Relaxed structures: amorphous Hf95Al5 oxynitride with 14% N

A learned potential made each cell by melting and quenching, and DFT then relaxed it at 0 K.

A cell of the glass, with its volume free (AlHf34N9O56), relaxed in r2SCAN+rVV10:
100
Lattice="10.5455 0 0 0 10.5455 0 0 0 10.5455" pbc="T T T"
Hf 6.389 3.714 0.037
O 2.328 9.078 0.078
Hf 3.493 4.941 0.181
Hf 0.381 8.59 0.207
Hf 3.046 1.662 0.347
Hf 4.353 8.552 0.425
Hf 7.66 8.795 0.548
O 7.695 5.302 0.679
O 7.652 2.15 0.768
O 0.939 6.712 0.811
N 4.771 2.55 1.123
O 4.019 10.444 1.304
N 5.171 5.069 1.393
Hf 9.549 5.964 1.421
O 10.345 1.898 1.526
Hf 5.914 0.853 1.573
O 10.458 4.348 1.749
O 5.768 8.114 1.879
N 0.153 9.657 1.855
O 7.86 10.279 1.929
N 2.534 4.442 1.984
O 8.266 7.645 2.147
O 2.197 1.501 2.166
Hf 6.593 6.195 2.38
Hf 8.715 1.467 2.536
N 3.133 8.003 2.528
Hf 2.087 9.946 2.692
Hf 1.935 6.306 2.776
Hf 0.966 3.095 2.933
Hf 4.24 3.715 2.969
O 10.486 6.94 3.074
O 6.974 2.204 3.329
O 8.347 5.302 3.334
O 5.765 10.471 3.305
Hf 9.547 8.965 3.37
O 5.912 4.726 3.805
Hf 4.828 8.751 3.82
O 9.511 2.812 3.931
O 8.894 0.213 4.194
O 0.809 4.84 4.197
O 0.881 9.048 4.233
O 4.667 2.065 4.3
O 3.426 5.571 4.305
O 6.236 7.204 4.321
O 2.599 3.23 4.442
N 3.3 10.086 4.417
O 1.07 1.317 4.484
Hf 7.618 3.763 4.588
Hf 9.805 6.064 4.808
Hf 6.237 0.986 5.019
O 8.781 7.818 4.966
Hf 2.988 1.385 5.361
Hf 5.168 5.838 5.445
O 6.028 9.582 5.477
Hf 9.969 1.426 5.584
O 4.035 7.741 5.646
Hf 2.22 8.72 5.699
O 7.912 2.118 5.908
Hf 2.115 4.74 5.855
N 0.901 6.732 5.915
O 8.753 4.732 5.965
O 6.012 3.985 6.131
Hf 7.233 8.198 6.222
O 10.159 10.224 6.45
O 5.017 1.286 6.714
O 0.289 3.023 6.746
O 2.288 10.48 6.776
O 3.869 5.311 6.919
O 2.842 2.93 7.079
N 6.247 6.733 7.228
Hf 4.859 3.307 7.625
O 8.782 7.818 7.647
O 7.215 9.83 7.648
O 2.413 7.884 7.712
Hf 8.998 3.566 7.758
Hf 0.495 6.818 7.862
O 1.575 5.111 7.954
Hf 4.317 7.149 8.117
Hf 9.194 9.858 8.078
O 8.995 1.432 8.28
Al 1.44 3.377 8.349
O 9.558 5.505 8.322
Hf 5.595 0.236 8.517
O 0.432 8.836 8.682
Hf 2.429 9.855 8.683
O 7.43 4.316 8.804
N 4.431 9.065 8.785
Hf 7.739 6.38 8.877
O 5.956 2.207 9.004
O 3.689 0.892 9.145
O 10.415 3.265 9.284
O 4.901 4.531 9.269
O 1.172 0.79 9.738
O 2.5 3.324 9.827
O 3.651 6.805 10.029
O 6.459 7.548 9.976
O 9.147 10.034 10.142
Hf 9.938 1.533 10.158
O 9.14 7.401 10.31
O 6.168 10.185 10.478

A cell of the glass, with its volume free (AlHf34N9O56), relaxed in r2SCAN+rVV10:
100
Lattice="10.6276 0 0 0 10.6276 0 0 0 10.6276" pbc="T T T"
O 6.845 4.888 0.038
N 3.039 10.032 0.033
Hf 8.066 1.309 0.059
O 10.202 5.295 0.11
O 4.042 5.024 0.171
O 0.627 2.751 0.304
Hf 1.356 0.691 0.516
O 6.178 2.334 0.607
O 3.13 1.859 0.728
O 4.307 7.469 0.975
Hf 0.232 7.349 1.093
Hf 7.23 8.94 1.32
O 0.904 9.407 1.414
O 5.526 10.377 1.421
O 1.892 4.6 1.462
O 8.722 2.995 1.584
Hf 3.05 8.822 1.726
O 8.222 0.259 1.84
Hf 10.472 4.014 1.81
N 9.194 8.354 1.783
Hf 3.456 5.774 2.04
Hf 6.862 3.678 2.079
O 1.926 7.202 2.388
O 0.904 0.988 2.504
O 5.189 4.831 2.511
N 10.249 5.964 2.601
O 6.718 7.658 2.816
Hf 9.918 10.134 2.753
O 7.608 5.237 3.193
Hf 5.329 0.578 3.293
Hf 8.651 7.093 3.401
N 3.605 9.832 3.439
O 6.526 2.31 3.538
O 4.262 7.15 3.49
O 3.738 1.809 3.621
O 0.468 3.655 3.653
O 2.836 4.913 3.926
Hf 5.852 6.053 4.088
O 8.632 9.14 4.103
Hf 2.098 0.476 4.215
Hf 0.959 5.763 4.207
O 0.548 9.661 4.28
O 9.491 1.16 4.636
O 6.265 10.426 4.843
Hf 3.602 3.376 4.888
O 10.007 7.053 4.967
Hf 3.702 8.374 5.031
O 5.451 4.241 5.052
O 2.007 7.278 5.206
Hf 10.527 2.836 5.395
O 8.713 3.955 5.464
O 7.351 6.663 5.49
Hf 8.302 10.427 5.54
N 1.929 2.016 5.699
Hf 6.955 3.01 5.662
O 2.433 9.802 5.826
O 0.395 4.825 5.928
O 4.685 6.58 5.929
Hf 0.724 8.602 6.049
O 4.838 1.865 6.257
Hf 9.17 5.816 6.44
O 4.888 8.981 6.547
O 7.428 1.294 6.571
O 3.333 4.045 6.832
O 9.729 9.814 6.906
Hf 5.718 0.195 7.167
Hf 6.114 7.39 7.208
Al 3.902 5.629 7.301
O 10.6 7.162 7.273
O 10.192 2.196 7.371
O 7.009 3.824 7.438
O 7.249 9.293 7.358
Hf 3.166 2.021 7.516
O 2.744 6.852 7.91
O 8.038 6.868 7.975
Hf 0.234 0.392 8.13
O 1.359 9.333 8.054
O 9.707 4.997 8.276
N 4.001 0.236 8.358
N 5.402 5.628 8.375
Hf 0.969 6.382 8.801
O 1.659 1.684 8.916
Hf 3.178 8.937 8.902
O 6.338 1.325 9.006
O 1.523 4.408 8.984
O 5.066 8.158 8.979
Hf 8.452 8.755 8.98
Hf 10.375 3.223 9.091
O 4.203 2.85 9.192
Hf 6.209 3.509 9.158
O 8.425 3.078 9.613
O 9.925 7.522 9.748
Hf 8.491 5.826 9.799
N 10.02 0.533 9.915
O 7.519 10.04 10.141
Hf 5.431 6.524 10.205
Hf 4.64 0.886 10.335
O 1.832 7.439 10.285
N 7.339 7.506 10.386
Hf 2.648 3.621 10.481

A cell of the glass, with its volume free (Al2Hf35N10O58), relaxed in r2SCAN+rVV10:
105
Lattice="10.8441 0 0 0 10.8441 0 0 0 10.8441" pbc="T T T"
Hf 6.309 2.373 0
Hf 0.83 1.93 0.384
O 5.359 6.226 0.446
O 6.306 0.377 0.548
O 2.647 5.623 0.484
O 0.132 6.678 0.455
O 3.61 8.18 0.91
O 0.134 3.743 1.09
Hf 9.744 8.294 1.052
Hf 2.38 9.769 1.143
Hf 4.16 4.479 1.276
Hf 8.184 0.219 1.465
N 10.025 1.229 1.615
Hf 7.23 5.711 1.597
O 7.614 2.257 1.669
Hf 1.061 5.463 1.737
O 7.452 7.761 1.708
O 0.494 9.373 1.672
N 1.989 1.016 1.809
O 4.836 2.492 1.769
Hf 5.414 8.519 1.894
O 4.337 10.258 2.051
O 2.558 4.071 2.599
O 9.069 9.68 2.637
Hf 9.708 3.09 2.659
O 8.263 4.493 2.706
N 5.638 4.869 2.657
O 9.576 7.147 2.764
Hf 3.741 1.133 2.92
Hf 0.267 0.104 3.048
O 1.55 6.878 3.24
Hf 6.597 3.064 3.281
O 4.401 7.492 3.381
Al 8.072 8.273 3.431
O 6.654 9.543 3.378
O 0.144 4.712 3.531
O 2.237 10.01 3.538
O 0.238 2.13 3.944
O 5.697 1.342 3.969
O 7.051 6.884 4.146
O 8.445 2.402 4.191
Hf 10.61 6.772 4.425
Hf 2.634 8.21 4.363
Hf 1.826 3.764 4.512
Hf 5.223 5.894 4.507
O 2.955 1.965 4.698
O 10.148 10.733 4.847
O 6.34 4.021 5.07
O 3.473 4.86 5.106
O 8.997 8.308 5.054
Hf 6.308 10.538 5.137
O 9.104 5.615 5.312
O 0.753 8.357 5.255
O 4.408 10.493 5.645
Hf 9.745 1.743 5.668
O 1.055 5.582 5.838
O 7.564 0.941 6.149
N 3.547 7.525 6.07
O 6.583 8.73 6.081
Al 3.67 1.168 6.168
O 0.475 3.131 6.203
Hf 7.762 7.011 6.164
O 5.889 6.205 6.386
Hf 10.199 9.441 6.464
Hf 6.832 2.844 6.56
Hf 10.172 4.858 6.794
O 4.89 2.266 6.879
Hf 2.828 5.771 6.946
N 8.878 3.267 7.076
N 10.59 0.632 7.318
O 9.65 7.031 7.296
Hf 5.095 8.045 7.353
O 2.613 3.789 7.527
N 2.654 0.922 7.696
O 0.603 8.797 7.944
Hf 1.068 2.217 7.979
O 8.785 9.666 7.991
O 6.704 3.919 8.281
O 6.901 7.101 8.4
O 6.062 9.729 8.363
O 4.313 6.302 8.522
O 1.767 6.349 8.629
Hf 3.887 2.698 8.74
O 10.174 5.069 8.81
O 3.707 8.847 8.773
Hf 1.946 10.058 8.76
Hf 10.786 7.097 9.092
Hf 9.511 0.443 9.17
Hf 8.72 3.645 9.204
O 5.284 1.394 9.36
O 10.389 2.419 9.443
Hf 7.615 8.766 9.409
Hf 6.022 5.409 9.486
O 7.981 1.78 9.699
O 2.153 2.585 9.806
O 0.586 0.227 9.949
Hf 5.033 10.351 9.95
Hf 3.11 7.156 10.049
O 9.042 7.489 10.09
N 4.785 3.825 10.237
O 1.57 8.5 10.245
O 3.104 10.73 10.378
N 7.56 4.59 10.699
O 6.011 8.762 10.744
N 8.829 9.983 10.72

A cell of the glass, with its volume free (Al2Hf32N8O55), relaxed in r2SCAN+rVV10:
97
Lattice="10.6352 0 0 0 10.6352 0 0 0 10.6352" pbc="T T T"
Hf 9.47 4.475 0.007
Hf 8.156 7.958 0.199
O 3.111 7.472 0.484
O 8.191 5.991 0.57
O 4.437 9.874 0.649
O 5.434 2.599 0.722
N 1.715 9.829 0.863
O 5.067 5.281 1.012
O 10.246 7.843 1.036
Hf 3.618 3.406 1.059
O 10.236 0.842 1.156
O 6.857 0.708 1.27
Hf 1.261 6.329 1.54
O 8.542 9.623 1.46
N 2.266 1.965 1.648
O 6.722 7.982 1.733
O 10.132 3.754 1.865
Hf 10.562 9.568 1.959
O 7.466 4.1 2.073
Hf 6.573 5.962 2.102
Hf 3.144 9.098 2.076
N 2.334 4.665 2.284
Hf 6.445 2.386 2.543
Hf 6.984 9.792 2.849
Hf 1.144 2.953 2.944
O 2.107 7.603 2.934
O 10.467 6.009 3.045
N 4.703 3.16 3.214
Hf 9.003 4.465 3.453
O 5.059 6.24 3.54
O 5.692 0.619 3.556
O 3.022 10.324 3.689
O 7.671 5.974 3.835
O 0.214 8.958 3.828
Hf 3.579 4.742 3.941
O 0.46 0.934 4.011
O 8.012 2.592 4.01
O 8.474 10.439 4.062
Hf 3.923 1.512 4.432
O 6.789 8.503 4.41
O 10.383 3.369 4.452
N 2.431 3.073 4.69
Hf 0.42 7.056 4.652
Hf 9.439 1.547 5.016
O 2.039 5.724 5.075
Hf 1.43 10.082 5.104
Hf 6.162 6.652 5.203
O 9.346 7.681 5.557
O 10.17 5.394 5.734
Hf 8.15 9.285 5.765
O 4.443 5.149 5.926
O 1.819 8.174 5.892
O 2.77 0.584 6.103
O 4.975 2.031 6.129
Hf 1.115 3.974 6.115
O 4.74 7.708 6.238
O 7.09 5.146 6.262
O 10.43 10.031 6.417
O 8.307 0.685 6.529
O 6.312 9.865 6.642
O 10.44 2.438 6.665
Hf 2.985 6.698 6.661
O 7.269 7.605 6.941
Hf 8.811 6.103 7.047
Hf 5.666 3.996 7.175
Hf 6.462 1.069 7.343
O 7.411 2.873 7.403
O 2.263 3.123 7.713
N 1.614 5.603 7.754
Hf 3.266 1.443 7.879
Hf 5.634 8.454 7.921
O 9.746 7.495 8.238
Hf 9.245 2.693 8.266
Hf 10.517 9.609 8.37
O 5.11 2.258 8.51
N 9.298 4.707 8.506
O 5.379 5.319 8.526
O 3.785 7.628 8.564
O 4.472 10.224 8.603
O 1.781 0.078 8.774
Al 0.541 6.653 8.88
O 1.28 8.271 9.045
O 10.002 0.84 9.078
O 6.932 0.521 9.244
Al 1.657 4.322 9.151
O 8.852 9.409 9.588
O 6.326 7.718 9.702
Hf 2.931 9.187 9.741
O 0.574 3.019 9.777
O 3.287 1.626 10.02
O 3.185 4.553 10.042
Hf 4.431 6.184 10.029
Hf 5.253 0.893 10.343
O 8.532 2.641 10.252
N 0.613 5.592 10.362
Hf 8.562 0.611 10.614
Hf 1.28 1.252 10.628

A cell of the glass, with its volume free (Al2Hf34N10O56), relaxed in r2SCAN+rVV10:
102
Lattice="10.7726 0 0 0 10.7726 0 0 0 10.7726" pbc="T T T"
N 7.412 7.169 -0.001
N 10.493 2.57 0.093
O 10.169 5.942 0.115
O 1.936 7.518 0.115
O 4.577 7.74 0.269
O 6.979 1.786 0.631
O 7.818 4.376 0.591
O 10.383 8.823 0.605
Hf 0.311 0.109 0.653
Hf 3.289 5.97 0.651
O 5.302 5.289 0.783
Hf 8.267 9.068 0.767
Hf 0.325 4.345 1.048
O 4.583 2.42 1.135
O 4.216 10.626 1.339
O 1.964 1.499 1.431
Hf 8.9 2.024 1.351
N 2.282 4.352 1.773
Hf 6.98 6.17 1.81
Hf 0.937 7.874 1.875
O 7.281 10.207 2.141
O 1.442 9.848 2.246
O 10.059 0.648 2.364
O 2.729 6.991 2.42
O 8.399 7.77 2.419
Hf 6.048 1.279 2.495
O 9.98 3.433 2.52
O 0.243 6.036 2.558
Hf 3.11 2.622 2.727
Al 3.097 10.284 2.663
O 5.912 7.453 3.019
O 7.695 2.288 3.095
O 8.064 5.28 3.351
O 4.989 2.66 3.64
O 10.722 8.346 3.621
Hf 1.934 5.333 3.685
O 4.081 5.312 3.656
O 3.593 9.074 3.826
O 3.049 0.784 3.882
Hf 7.099 9.143 3.936
Hf 9.557 6.686 4.001
Hf 10.699 10.385 3.982
O 5.784 0.018 4.056
Hf 8.88 3.563 4.25
Hf 4.351 7.252 4.329
N 2.44 3.498 4.464
O 8.791 10.294 4.648
O 10.573 4.759 4.768
O 0.259 1.347 4.971
O 8.1 7.679 4.977
O 2.394 6.794 5.091
Hf 4.537 3.969 5.18
Hf 4.227 10.34 5.39
N 5.681 8.554 5.574
O 8.65 2.193 5.799
O 5.205 5.816 5.79
Hf 1.72 2.34 5.945
O 10.403 6.99 5.851
O 0.29 9.692 5.97
N 8.251 4.898 6.122
Hf 6.983 6.569 6.164
O 5.97 2.946 6.294
Hf 1.315 7.936 6.404
Hf 9.371 0.255 6.566
O 3.013 0.918 6.64
O 2.937 9.183 6.588
N 3.485 3.444 6.877
Hf 10.213 5.25 6.859
O 5.419 0.116 6.952
O 0.715 3.618 7.21
Hf 7.708 3.178 7.326
Al 6.242 9.228 7.313
N 7.915 10.084 7.616
O 0.472 0.845 7.694
Hf 4.794 1.951 7.717
O 1.431 6.094 7.68
O 6.93 7.382 7.912
Hf 2.053 10.43 8.052
O 8.974 1.644 8.158
O 9.693 6.626 8.418
O 1.121 8.627 8.378
O 9.318 4.098 8.524
Hf 2.699 4.403 8.46
O 5.007 8.674 8.61
N 6.531 2.229 8.844
Hf 10.657 2.515 8.853
O 6.64 4.965 9.034
O 4.01 0.431 9.174
O 1.93 2.537 9.181
Hf 7.667 0.511 9.294
O 3.871 5.865 9.286
Hf 5.643 6.837 9.449
Hf 0.682 6.9 9.436
O 4.203 3.215 9.508
Hf 8.481 5.674 9.778
O 1.586 5.069 10.143
O 1.818 10.712 10.088
Hf 4.713 9.589 10.401
O 6.637 9.852 10.384
Hf 6.053 3.455 10.534
Hf 3.118 1.675 10.55
N 9.13 0.2 10.709
